Relaxed point defects in In2O3 (Ia-3)

Each is one defect in a periodic cell, named by the atoms that it adds and removes. Nearby atoms may have rearranged, and its site needn't be the most stable one. Unless it was free, the lattice is the bulk crystal's, which may come from another functional.

One interstitial Cl atom (ClIn32O48, charge -1), loosely relaxed in r2SCAN:
81
Lattice="0 0 -10.1578 0 10.1578 0 10.1578 0 0" pbc="T T T"
In 7.605 7.316 -10.153
In 0.056 0.055 -10.108
O 4.058 1.515 -9.609
O 6.501 3.763 -9.23
O 1.42 6.482 -9.228
O 8.746 8.856 -9.203
O 9.128 1.46 -8.823
O 3.675 4.159 -8.826
O 6.001 6.528 -8.848
O 4.118 8.762 -8.797
O 6.484 0.935 -8.743
O 0.567 4.047 -8.661
O 8.728 6.14 -8.732
O 1.339 9.125 -8.7
Cl 1.825 1.815 -8.346
In 5.067 2.503 -8.048
In 10.139 7.617 -7.964
In 2.116 5.067 -7.66
In 7.225 5.091 -7.656
In 7.977 10.151 -7.616
In 2.89 9.956 -7.476
In 9.965 2.68 -7.271
In 5.073 7.578 -7.274
O 4.157 1.334 -6.49
O 5.996 3.62 -6.481
O 3.683 5.997 -6.542
O 6.43 9.153 -6.52
O 8.694 4.194 -6.428
O 0.934 6.498 -6.401
O 9.158 8.712 -6.404
O 1.503 0.565 -6.113
O 6.462 6.387 -6.054
O 8.761 1.363 -6.045
O 1.338 3.674 -6.008
O 3.737 8.691 -5.965
In 2.505 2.115 -5.097
In 7.579 2.888 -5.092
In 5.021 5.021 -5.142
In 10.137 5.064 -5.056
In 2.507 7.224 -5.07
In 7.603 7.922 -5.096
In 5.109 10.137 -5.098
In 10.113 10.113 -4.987
O 6.527 1.315 -4.164
O 3.621 3.683 -4.167
O 8.718 6.414 -4.099
O 1.432 8.728 -4.021
O 4.11 6.461 -3.775
O 3.763 0.934 -3.664
O 0.936 1.421 -3.681
O 9.155 3.643 -3.734
O 6.389 4.108 -3.703
O 6.066 8.717 -3.749
O 1.315 6 -3.637
O 8.806 9.144 -3.632
In 5.093 2.507 -2.938
In 0.012 7.605 -2.847
In 7.317 0.011 -2.558
In 2.89 5.074 -2.584
In 7.923 5.067 -2.561
In 2.199 10.141 -2.544
In 10.153 2.548 -2.187
In 5.067 7.604 -2.24
O 4.197 3.74 -1.473
O 8.859 0.959 -1.417
O 6.144 1.432 -1.437
O 1.364 4.12 -1.405
O 6.415 6.066 -1.447
O 9.145 6.53 -1.357
O 3.759 9.158 -1.449
O 0.961 8.746 -1.305
O 1.461 1.341 -1.036
O 8.713 3.759 -1.007
O 3.645 6.431 -1.008
O 6.53 8.807 -1.017
In 2.682 2.896 -0.203
In 7.619 2.199 -0.024
In 5.067 5.109 -0.027
In 10.114 5.175 -0.049
In 2.548 7.977 -0.01
In 5.175 10.115 -0.049

One interstitial Cl atom (ClIn32O48, charge +1), loosely relaxed in r2SCAN:
81
Lattice="0 0 -10.1578 0 10.1578 0 10.1578 0 0" pbc="T T T"
O 3.71 1.357 -9.255
O 6.51 3.732 -9.206
O 1.457 6.382 -9.242
O 8.767 8.81 -9.223
O 4.188 8.691 -8.873
O 1.447 9.164 -8.869
O 9.172 1.404 -8.815
O 0.96 3.653 -8.842
O 8.799 6.001 -8.786
O 6.049 6.496 -8.831
O 6.432 0.958 -8.742
O 3.74 4.109 -8.744
In 0.015 7.516 -8.094
In 5.098 2.552 -7.993
In 3.038 10.129 -7.751
In 2.202 5.072 -7.63
In 7.249 5.09 -7.639
In 7.932 10.119 -7.631
In 10.08 2.615 -7.318
In 5.069 7.597 -7.283
O 1.475 1.092 -6.761
Cl 0.406 9.761 -6.601
O 4.133 1.428 -6.455
O 8.782 4.139 -6.509
O 3.7 6.077 -6.515
O 0.954 6.495 -6.462
O 9.026 8.469 -6.513
O 6.403 9.181 -6.49
O 6.009 3.679 -6.437
O 1.397 3.711 -6.069
O 6.466 6.402 -6.056
O 3.63 8.845 -6.084
O 8.677 1.384 -5.985
In 5.072 0.008 -5.091
In 2.599 2.231 -5.123
In 7.547 2.95 -5.083
In 5.028 5.107 -5.097
In 10.146 5.087 -5.095
In 2.474 7.351 -5.103
In 7.537 7.896 -5.04
In 9.825 0.308 -4.486
O 6.506 1.348 -4.1
O 3.649 3.758 -4.125
O 8.721 6.401 -4.105
O 1.341 8.892 -4.038
O 4.068 6.545 -3.77
O 3.741 0.99 -3.681
O 1.055 1.571 -3.717
O 9.174 3.634 -3.749
O 6.385 4.144 -3.661
O 1.335 6.057 -3.693
O 5.995 8.742 -3.742
O 8.683 9.089 -3.553
In 5.071 2.562 -2.886
In 0.015 7.581 -2.869
In 2.882 5.099 -2.57
In 2.242 0.007 -2.524
In 7.176 0.004 -2.496
In 7.949 5.074 -2.546
In 5.072 7.597 -2.214
In 0.02 2.621 -2.15
O 8.843 0.97 -1.509
O 4.103 3.665 -1.362
O 1.358 4.145 -1.432
O 6.418 6.046 -1.44
O 0.975 8.73 -1.361
O 3.77 9.191 -1.448
O 6.047 1.452 -1.334
O 9.187 6.491 -1.349
O 1.428 1.359 -0.983
O 8.723 3.738 -0.97
O 3.668 6.406 -1
O 6.502 8.802 -0.969
In 2.571 7.936 -0.059
In 7.627 2.192 -0.008
In 2.553 2.897 -0.013
In 0.002 5.072 -0.026
In 5.082 5.072 -0.019
In 7.614 7.264 -0.019
In 0.019 10.154 -0.032
In 5.107 10.15 -0.025

One interstitial Cl atom (ClIn32O48, charge +3), loosely relaxed in r2SCAN:
81
Lattice="0 0 -10.1578 0 10.1578 0 10.1578 0 0" pbc="T T T"
In 0.007 0.023 -10.114
In 7.618 2.222 -10.123
In 5.094 5.096 -10.144
In 2.572 7.953 -10.108
O 3.725 1.409 -9.27
O 6.517 3.763 -9.175
O 1.422 6.427 -9.171
O 8.731 8.811 -9.218
O 0.997 3.68 -8.814
O 8.781 5.983 -8.775
O 6.049 6.527 -8.802
O 4.13 8.765 -8.81
O 6.434 0.976 -8.715
O 9.188 1.418 -8.735
O 3.751 4.139 -8.713
O 1.308 9.205 -8.509
In 10.048 7.5 -8.089
In 5.125 2.594 -7.978
In 3.044 0.139 -7.752
In 2.233 5.128 -7.621
In 7.264 5.089 -7.607
In 7.931 10.115 -7.646
In 0.027 2.61 -7.286
In 5.072 7.621 -7.28
O 1.436 1.052 -6.549
O 8.835 4.131 -6.475
O 3.766 6.065 -6.474
O 9.143 8.696 -6.474
O 6.377 9.197 -6.479
O 4.18 1.454 -6.441
O 6.063 3.677 -6.405
O 0.99 6.745 -6.353
O 8.742 1.388 -5.982
O 1.432 3.816 -6.046
O 6.508 6.436 -6.04
O 3.435 8.889 -6.037
In 0.948 9.245 -5.986
In 2.62 2.276 -5.162
In 5.05 0.021 -5.057
In 0.004 5.135 -5.058
In 5.126 5.076 -5.06
In 7.587 7.963 -5.071
In 7.576 2.98 -5.028
In 2.695 7.143 -4.94
Cl 9.548 0.656 -4.421
O 6.488 1.366 -4.103
O 3.667 3.76 -4.111
O 8.766 6.503 -4.075
O 1.502 8.758 -4.023
O 0.813 1.419 -3.761
O 3.634 1.015 -3.676
O 9.208 3.683 -3.712
O 4.21 6.46 -3.67
O 6.054 8.767 -3.727
O 6.426 4.138 -3.607
O 1.379 6.019 -3.623
O 8.828 9.238 -3.58
In 5.07 2.567 -2.862
In 0.073 7.586 -2.815
In 7.208 0.054 -2.474
In 2.92 5.068 -2.49
In 7.964 5.115 -2.513
In 2.241 10.131 -2.47
In 5.109 7.626 -2.152
In 10.113 2.621 -2.087
O 8.819 0.987 -1.392
O 1.35 4.122 -1.409
O 6.429 6.063 -1.408
O 3.769 9.191 -1.392
O 6.046 1.472 -1.321
O 4.124 3.673 -1.326
O 9.213 6.52 -1.32
O 0.999 8.749 -1.26
O 1.424 1.357 -1
O 6.518 8.834 -0.959
O 8.706 3.772 -0.932
O 3.66 6.435 -0.939
In 5.126 0.018 -0.009
In 2.56 2.925 -0.005
In 0.011 5.072 -0.007
In 7.598 7.267 -0.014

One interstitial Cl atom (ClIn32O48, atomic moments summing to 0.9 μB), loosely relaxed in r2SCAN:
81
Lattice="0 0 -10.1578 0 10.1578 0 10.1578 0 0" pbc="T T T"
In 7.617 2.197 -10.157
In 5.15 10.082 -10.155
In 0.045 0.038 -10.121
In 2.526 7.965 -10.148
O 4.072 1.676 -9.783
O 6.492 3.746 -9.212
O 1.393 6.441 -9.222
O 8.727 8.835 -9.197
O 0.806 3.825 -8.852
O 9.177 1.429 -8.804
O 3.708 4.174 -8.796
O 6.026 6.523 -8.835
O 6.435 0.945 -8.721
O 8.756 6.075 -8.741
O 4.081 8.784 -8.743
O 1.305 9.087 -8.667
Cl 2.198 1.633 -8.475
In 5.051 2.53 -8.007
In 10.099 7.588 -7.954
In 2.144 5.079 -7.663
In 7.251 5.057 -7.645
In 7.968 10.141 -7.606
In 10.13 2.542 -7.277
In 5.1 7.575 -7.259
In 2.779 9.816 -7.311
O 4.131 1.304 -6.465
O 6.009 3.62 -6.454
O 8.782 4.107 -6.515
O 3.701 6.023 -6.531
O 6.425 9.153 -6.504
O 0.943 6.482 -6.426
O 9.162 8.708 -6.39
O 1.284 0.805 -6.285
O 1.399 3.689 -6.075
O 6.495 6.373 -6.054
O 8.712 1.336 -6.044
O 3.752 8.686 -5.884
In 5.138 0.001 -5.063
In 2.527 2.144 -5.087
In 7.594 2.883 -5.103
In 5.044 5.041 -5.119
In 10.133 5.05 -5.094
In 2.501 7.209 -5.056
In 7.603 7.922 -5.073
In 10.071 10.139 -4.975
O 3.629 3.706 -4.164
O 6.53 1.336 -4.104
O 8.733 6.405 -4.118
O 1.424 8.788 -4.079
O 9.157 3.644 -3.762
O 4.118 6.483 -3.764
O 3.754 0.955 -3.66
O 0.951 1.424 -3.706
O 6.395 4.106 -3.691
O 1.313 6.03 -3.675
O 6.064 8.724 -3.727
O 8.792 9.144 -3.608
In 5.081 2.531 -2.892
In 0.007 7.611 -2.865
In 2.89 5.112 -2.606
In 7.929 5.079 -2.57
In 2.202 0.015 -2.526
In 7.287 10.156 -2.522
In 10.116 2.544 -2.211
In 5.061 7.616 -2.219
O 4.14 3.775 -1.457
O 1.277 4.203 -1.527
O 8.826 0.957 -1.403
O 6.088 1.423 -1.369
O 6.413 6.064 -1.446
O 9.148 6.532 -1.364
O 3.741 9.179 -1.403
O 0.967 8.761 -1.32
O 1.42 1.405 -1.027
O 8.692 3.75 -1.004
O 3.634 6.443 -0.986
O 6.508 8.797 -0.986
In 2.509 3.106 -0.199
In 5.085 5.107 -0.027
In 10.089 5.141 -0.042
In 7.609 7.292 -0.006

One interstitial Cl atom (ClIn32O48, charge +2, atomic moments summing to 0.9 μB), loosely relaxed in r2SCAN:
81
Lattice="0 0 -10.1578 0 10.1578 0 10.1578 0 0" pbc="T T T"
In 0.01 5.075 -10.154
In 0.014 0.01 -10.117
In 7.62 2.207 -10.139
In 2.56 2.92 -10.137
In 5.093 5.088 -10.138
In 2.57 7.95 -10.114
O 3.731 1.394 -9.255
O 6.521 3.754 -9.171
O 1.437 6.413 -9.168
O 8.738 8.798 -9.219
O 9.19 1.408 -8.777
O 0.981 3.677 -8.798
O 8.789 5.991 -8.759
O 6.049 6.522 -8.798
O 4.142 8.751 -8.823
O 6.423 0.97 -8.737
O 3.748 4.132 -8.702
O 1.318 9.19 -8.539
In 10.084 7.504 -8.069
In 5.126 2.58 -7.97
In 3.039 0.101 -7.741
In 7.909 10.099 -7.669
In 2.216 5.104 -7.598
In 7.262 5.096 -7.598
In 10.131 2.593 -7.294
In 5.068 7.618 -7.269
O 1.452 1.065 -6.605
O 8.823 4.134 -6.462
O 3.758 6.057 -6.473
O 9.14 8.672 -6.493
O 6.375 9.181 -6.49
O 4.173 1.45 -6.433
O 6.042 3.695 -6.407
O 0.983 6.676 -6.355
O 8.539 1.368 -6.123
O 1.413 3.78 -6.034
O 6.509 6.442 -6.028
O 3.477 8.878 -6.045
In 0.814 9.376 -5.868
In 5.065 0.019 -5.061
In 2.616 2.262 -5.127
In 7.557 2.976 -5.035
In 0.006 5.118 -5.044
In 5.117 5.089 -5.049
In 2.667 7.167 -4.966
In 7.597 7.976 -5.048
Cl 9.691 1.069 -4.604
O 6.492 1.37 -4.102
O 3.668 3.762 -4.099
O 8.747 6.45 -4.082
O 1.517 8.768 -4.028
O 3.69 0.999 -3.663
O 9.202 3.69 -3.691
O 4.184 6.472 -3.675
O 6.022 8.762 -3.731
O 1.011 1.479 -3.631
O 6.418 4.141 -3.604
O 1.368 6.038 -3.613
O 8.786 9.103 -3.579
In 5.08 2.554 -2.857
In 0.031 7.615 -2.823
In 7.278 0.035 -2.525
In 2.912 5.073 -2.49
In 7.966 5.106 -2.506
In 2.238 10.154 -2.464
In 5.106 7.63 -2.158
In 10.136 2.608 -2.071
O 8.84 0.984 -1.399
O 1.358 4.124 -1.389
O 6.425 6.057 -1.405
O 3.762 9.189 -1.395
O 6.073 1.451 -1.341
O 4.124 3.664 -1.318
O 9.211 6.512 -1.312
O 1.006 8.743 -1.269
O 6.53 8.83 -0.973
O 1.44 1.35 -0.932
O 8.713 3.767 -0.923
O 3.666 6.43 -0.938
In 5.128 0.016 -0.033
In 7.601 7.266 -0.012
